Relaxed surfaces of RuOs2O6 (P42/mnm)

Miller indices refer to the conventional cell with roughly a = 4.5 Å, c = 9.5 Å. A slab's termination, or an adsorbate's site, needn't be the most stable one. Unless it was free, the lattice is the bulk crystal's, which may come from another functional.

A (110) slab (48 O, 16 Os and 8 Ru atoms, net moment 3.4 μB), relaxed in r2SCAN:
72
Lattice="6.3334 0 0 0 9.4866 0 0 0 26.3971" pbc="T T F"
O 0 0 7.179
O 0 3.11 7.224
O 0 6.376 7.224
Os 0 1.576 8.296
Ru 0 4.743 8.35
Os 0 7.911 8.296
O 1.953 1.602 8.384
O 4.38 1.602 8.384
O 1.973 4.743 8.394
O 4.36 4.743 8.394
O 1.953 7.885 8.384
O 4.38 7.885 8.384
Ru 3.167 0 8.558
Os 3.167 3.161 8.573
Os 3.167 6.325 8.573
O 0 0 9.599
O 0 3.121 9.628
O 0 6.365 9.628
O 3.167 3.143 10.438
O 3.167 6.344 10.438
O 3.167 0 10.455
Ru 0 0 11.553
O 1.235 1.593 11.591
O 5.098 1.593 11.591
Os 0 3.159 11.553
O 1.195 4.743 11.584
O 5.138 4.743 11.584
Os 0 6.327 11.553
O 1.235 7.894 11.591
O 5.098 7.894 11.591
Os 3.167 1.576 11.66
Ru 3.167 4.743 11.676
Os 3.167 7.91 11.66
O 3.167 0 12.873
O 3.167 3.146 12.908
O 3.167 6.341 12.908
O 0 0 13.524
O 0 3.146 13.489
O 0 6.341 13.489
Os 0 1.576 14.737
Ru 0 4.743 14.721
Os 0 7.91 14.737
Ru 3.167 0 14.844
O 1.932 1.593 14.806
O 4.402 1.593 14.806
Os 3.167 3.159 14.844
O 1.971 4.743 14.814
O 4.362 4.743 14.814
Os 3.167 6.327 14.844
O 1.932 7.894 14.806
O 4.402 7.894 14.806
O 0 0 15.942
O 0 3.143 15.959
O 0 6.344 15.959
O 3.167 0 16.798
O 3.167 3.121 16.769
O 3.167 6.365 16.769
Ru 0 0 17.839
Os 0 3.161 17.824
Os 0 6.325 17.824
O 1.213 1.602 18.013
O 5.12 1.602 18.013
O 1.193 4.743 18.004
Ru 3.167 4.743 18.048
O 5.14 4.743 18.004
O 1.213 7.885 18.013
O 5.12 7.885 18.013
Os 3.167 1.576 18.102
Os 3.167 7.911 18.102
O 3.167 0 19.218
O 3.167 3.11 19.174
O 3.167 6.376 19.174

A (103) slab (48 O, 16 Os and 8 Ru atoms, net moment 0.9 μB), relaxed in r2SCAN:
72
Lattice="4.4784 0 0 0 16.4469 0 0 0 23.7765" pbc="T T F"
O 3.59 2.067 7.288
O 3.167 4.796 7.35
O 3.53 7.514 7.316
O 3.127 10.291 7.288
O 3.55 13.02 7.35
O 3.188 15.738 7.316
Ru 2.34 0.83 8.028
Os 4.357 3.535 8.041
Ru 4.378 9.054 8.028
Os 2.361 11.758 8.041
Os 2.349 6.33 8.065
Os 4.368 14.554 8.065
O 1.341 2.514 8.819
O 0.906 5.23 8.793
O 1.359 7.947 8.835
O 0.898 10.737 8.819
O 1.333 13.454 8.793
O 0.881 16.171 8.835
O 3.12 1.111 9.822
O 3.628 3.841 9.819
O 3.075 6.61 9.826
O 3.598 9.334 9.822
O 3.09 12.064 9.819
O 3.643 14.834 9.826
Os 2.23 2.726 10.589
Ru 0.022 5.465 10.585
Os 2.221 8.213 10.59
Os 0.009 10.95 10.589
Ru 2.217 13.689 10.585
Os 0.018 16.436 10.59
O 0.866 1.616 11.377
O 1.405 4.341 11.397
O 0.865 7.111 11.4
O 1.373 9.84 11.377
O 0.834 12.565 11.397
O 1.374 15.334 11.4
O 3.613 0.174 12.376
O 3.073 2.944 12.379
O 3.612 5.669 12.4
O 3.104 8.398 12.376
O 3.644 11.168 12.379
O 3.105 13.892 12.4
Ru 4.456 1.82 13.192
Os 2.248 4.559 13.188
Os 4.46 7.296 13.186
Ru 2.262 10.044 13.192
Os 4.469 12.783 13.188
Os 2.257 15.519 13.186
O 1.403 0.675 13.951
O 0.851 3.445 13.957
O 1.359 6.175 13.954
O 0.836 8.899 13.951
O 1.389 11.668 13.957
O 0.881 14.398 13.954
O 3.598 7.561 14.941
O 3.12 15.785 14.941
O 3.572 2.055 14.984
O 3.137 4.771 14.957
O 3.146 10.278 14.984
O 3.581 12.995 14.957
Os 2.129 0.955 15.712
Os 0.122 3.751 15.735
Ru 2.139 6.455 15.748
Os 0.11 9.178 15.712
Os 2.117 11.974 15.735
Ru 0.101 14.678 15.748
O 1.311 2.489 16.427
O 0.928 10.712 16.427
O 0.888 5.218 16.489
O 1.291 7.994 16.461
O 1.351 13.441 16.489
O 0.948 16.218 16.461

A (211) slab (72 O, 24 Os and 12 Ru atoms, net moment 0.4 μB), relaxed in r2SCAN with the first 46 atoms held:
108
Lattice="10.014 0 0 -4.0056 9.6957 0 0 0 27.1275" pbc="T T F"
O 2.831 3.14 11.234
Os 4.006 4.751 11.294
O 5.141 6.374 11.339
Os -3.004 9.599 11.294
O 0.61 4.766 11.469
O 7.388 1.627 11.817
O 2.831 0.008 11.896
Ru 4.006 1.655 11.948
Ru 7.01 6.503 11.948
O 5.181 3.302 12.001
O 0.623 1.682 12.079
O 3.396 8.24 12.428
Os 7.01 3.406 12.602
O -1.135 6.631 12.558
Os 0 8.254 12.602
O 5.181 0.17 12.662
O -3.396 8.312 12.767
O 3.396 5.108 13.089
O -1.175 3.554 13.194
Os 7.01 0.317 13.254
Os 0 5.165 13.254
O 1.135 6.788 13.298
O 6.618 5.179 13.428
O 3.383 2.041 13.777
O 8.839 0.421 13.855
Ru 0 2.069 13.908
Ru 3.004 6.916 13.908
O 6.631 2.096 14.039
O 1.175 3.716 13.96
O -0.61 8.654 14.387
O 4.873 7.045 14.517
O 1.175 0.583 14.622
Os 3.004 3.82 14.562
Os 6.008 8.668 14.562
O 2.613 8.725 14.727
O -0.61 5.521 15.048
Os 3.004 0.731 15.214
O 4.833 3.968 15.154
Os 6.008 5.579 15.214
O -2.87 7.201 15.258
O 2.613 5.593 15.388
O -0.623 2.455 15.737
O 4.833 0.835 15.815
Ru 6.008 2.482 15.867
O 7.183 4.129 15.92
Ru -1.001 7.33 15.867
O 5.255 3.877 7.309
O -2.924 8.804 7.681
O 5.491 0.772 7.87
Ru 2.026 0.772 8.003
O 3.209 2.171 8.031
Ru 4.978 5.607 8.064
O 6.954 5.846 8.45
Os 4.983 2.498 8.571
O 1.443 7.449 8.587
Os -2.04 7.494 8.72
O -0.741 8.972 8.677
O 4.546 7.215 8.907
O 6.845 2.738 9.213
O 1.333 4.297 9.231
Os 1.095 9.156 9.242
O -0.861 5.994 9.332
Os 7.963 4.392 9.397
O 4.516 4.258 9.534
O 1.296 1.247 9.816
O 2.899 9.304 9.902
O -0.859 2.91 9.977
Ru 1.026 6.106 9.97
O 4.653 1.233 10.122
Ru 7.985 1.273 10.052
O -2.608 7.81 10.49
Os 1.005 3.031 10.567
Os 4.03 7.822 10.589
O 2.856 6.217 10.651
O 5.19 9.458 10.66
O 0.632 7.925 10.801
O 7.391 4.7 11.143
O 2.639 2.497 15.971
O 5.402 9.066 16.349
O 7.196 1.018 16.538
O 0.85 7.46 16.542
Os -0.989 4.178 16.566
Os 1.976 9.12 16.578
O -1.447 9.138 16.663
O 5.382 5.978 17.009
Os 2.021 5.96 17.102
O 0.839 4.35 17.175
Os 8.974 1.131 17.261
O 3.07 7.636 17.267
O -1.296 6.001 17.356
O 5.399 2.929 17.691
Ru 2.18 2.772 17.802
O 0.863 1.273 17.922
O 8.653 2.865 17.929
O 3.151 4.525 17.853
Ru 4.937 7.803 17.902
O 5.253 0.2 18.177
Os 2.283 0.137 18.509
Os 4.98 4.723 18.566
O 4.53 9.598 18.597
O -3.298 8.126 18.746
Os 4.31 1.64 18.864
Os -2.134 6.664 18.883
O -0.966 8.16 19.01
O 6.742 5.234 19.085
O 4.398 6.406 19.155
O 4.378 3.342 19.768
O 3.059 0.884 20.106

A (102) slab (48 O, 16 Os and 8 Ru atoms, net moment 0.5 μB), relaxed in r2SCAN with the first 30 atoms held:
72
Lattice="4.4784 0 0 0 13.0468 0 0 0 27.7999" pbc="T T F"
O 0.876 5.588 11.391
Os 2.239 1.138 11.473
O 3.632 9.766 11.544
O 1.393 2.867 11.941
Os 0 11.494 12.012
O 3.115 7.044 12.094
O 0.876 0.186 12.449
Ru 2.239 8.809 12.557
O 3.603 4.386 12.664
O 1.363 10.575 13.019
Os 0 6.124 13.101
O 3.085 1.705 13.172
Os 2.239 3.434 13.64
O 0.846 7.853 13.57
O 3.603 12.031 13.723
O 1.363 5.172 14.077
Ru 0 0.749 14.185
O 3.115 9.372 14.292
O 0.876 2.514 14.647
Os 2.239 11.111 14.729
O 3.632 6.691 14.8
O 1.393 12.839 15.198
Os 0 8.42 15.268
O 3.115 3.97 15.351
O 0.876 10.158 15.705
Ru 2.239 5.735 15.813
O 3.603 1.312 15.92
O 1.363 7.5 16.275
Os 0 3.05 16.357
O 3.085 11.678 16.428
O 3.551 5.264 7.357
Ru 0.026 6.848 7.732
O 3.183 2.546 7.865
O 0.742 8.528 8.154
Os 2.352 4.177 8.261
O 3.594 12.911 8.353
O 1.393 5.894 8.736
Os 4.373 1.443 8.8
O 3.181 10.236 8.929
O 0.921 3.242 9.212
Ru 2.327 11.852 9.321
O 3.518 7.509 9.436
O 1.348 0.593 9.772
Os 4.437 9.227 9.789
O 3.093 4.801 9.948
O 0.871 10.92 10.315
Os 2.216 6.517 10.396
O 3.629 2.082 10.486
O 1.33 8.262 10.834
Ru 0.025 3.817 10.918
O 3.118 12.452 11.035
O 0.835 4.766 16.798
Os 2.255 0.371 16.911
O 3.579 8.937 16.98
O 1.365 2.099 17.349
Ru 4.461 10.734 17.413
O 3.138 6.3 17.557
O 0.871 12.468 17.875
O 3.608 3.637 18.03
Os 2.213 8.02 18.021
O 1.314 9.715 18.446
Os 0.116 5.352 18.492
O 3.156 0.924 18.602
O 0.935 6.973 18.882
Ru 2.167 2.709 19.056
O 3.678 11.338 19.133
O 1.3 4.347 19.457
Os 0.124 0.076 19.582
O 2.956 8.695 19.719
O 0.913 1.652 20.025
Os 2.307 10.425 19.999
O 1.369 11.959 20.41
